Relaxed structures: In0.1875Al0.625Ga0.1875As/In0.4375Ga0.5625As0.8125P0.1875 on GaAs(001)

Each layer is strained to the substrate's lattice, and an alloy is one quasirandom cell.

A superlattice of the two layers (Al15As43Ga16In17P5), relaxed in r2SCAN:
96
Lattice="7.9917 0 0 0 7.9917 0 0 0 35.3175" pbc="T T T"
In 7.983 4.083 0.746
Al 3.999 4.042 0.798
In 0.009 7.9 0.794
Al 3.987 7.947 0.842
As 2.088 4.031 2.288
As 5.899 4.025 2.296
As 5.913 7.967 2.335
As 2.081 7.965 2.353
Al 2.029 2.026 3.688
Al 5.961 2.018 3.691
Al 2.034 5.973 3.744
Ga 5.945 5.978 3.746
As -0.001 2.096 5.047
As 7.988 5.907 5.082
As 3.996 1.999 5.153
As 3.986 5.993 5.204
Al 3.994 0.01 6.584
In 7.991 0.013 6.596
Al 3.994 3.986 6.578
Ga 7.986 3.995 6.585
As 2.012 3.993 8.002
As 5.973 3.987 8.003
As 2.11 0.004 8.101
As 5.882 0.008 8.098
Al 2.044 2.022 9.455
Al 5.946 2.021 9.46
Al 2.04 5.971 9.451
Ga 5.942 5.97 9.452
As 0 2.013 10.75
As 7.989 5.98 10.764
As 3.996 2.021 10.945
As 3.987 5.973 10.952
Al 3.998 0.007 12.352
In 7.983 0.008 12.365
Al 3.993 3.991 12.39
In 7.989 3.988 12.411
As 2.1 0.017 13.869
As 5.886 0.019 13.886
As 2.113 3.98 13.922
As 5.875 3.975 13.917
Al 2.053 1.978 15.326
Al 5.936 1.988 15.339
Al 2.039 6.014 15.258
Ga 5.935 6 15.272
As 0.002 2.015 16.642
As 7.99 5.99 16.564
As 3.98 6.06 16.724
As 3.991 1.918 16.828
In 7.976 7.962 18.225
In 0.035 4.041 18.265
In 3.962 4.041 18.337
Ga 3.999 7.933 18.257
As 2.083 7.892 19.736
As 5.897 7.886 19.773
P 1.974 4.103 19.869
As 6.019 4.102 19.888
In 2.028 2.003 21.247
In 5.954 1.967 21.318
Ga 1.979 5.994 21.263
Ga 6.012 6.025 21.352
P 0.036 6.082 22.637
As 3.957 5.984 22.736
As 0.02 1.9 22.841
As 3.966 2.018 22.948
In 0.065 4.083 24.22
Ga 0.042 7.887 24.166
Ga 3.972 7.939 24.212
Ga 3.932 4.056 24.268
As 6.013 7.878 25.546
As 1.997 7.962 25.645
P 2.097 4.009 25.747
As 5.901 4.098 25.659
Ga 2.04 2.006 27.063
In 5.979 1.962 27.109
Ga 2.031 5.973 27.062
Ga 5.967 6.021 27.097
As 0.014 5.976 28.415
As 3.986 6.084 28.508
As 0.125 2.029 28.552
As 3.896 1.904 28.655
In 3.949 4.056 30.112
In 0.029 7.948 30.079
Ga 3.957 7.924 30.083
In 0.063 4.059 30.153
As 2.097 7.873 31.629
As 5.89 7.887 31.563
P 2.026 4.124 31.725
As 5.981 4.095 31.692
In 2.069 2.019 33.092
In 5.924 1.959 33.123
Ga 2.005 5.98 33.157
Ga 5.987 6.026 33.151
P 7.991 6.02 34.426
As 0.009 1.976 34.606
As 3.997 6.006 34.637
As 3.988 1.988 34.834
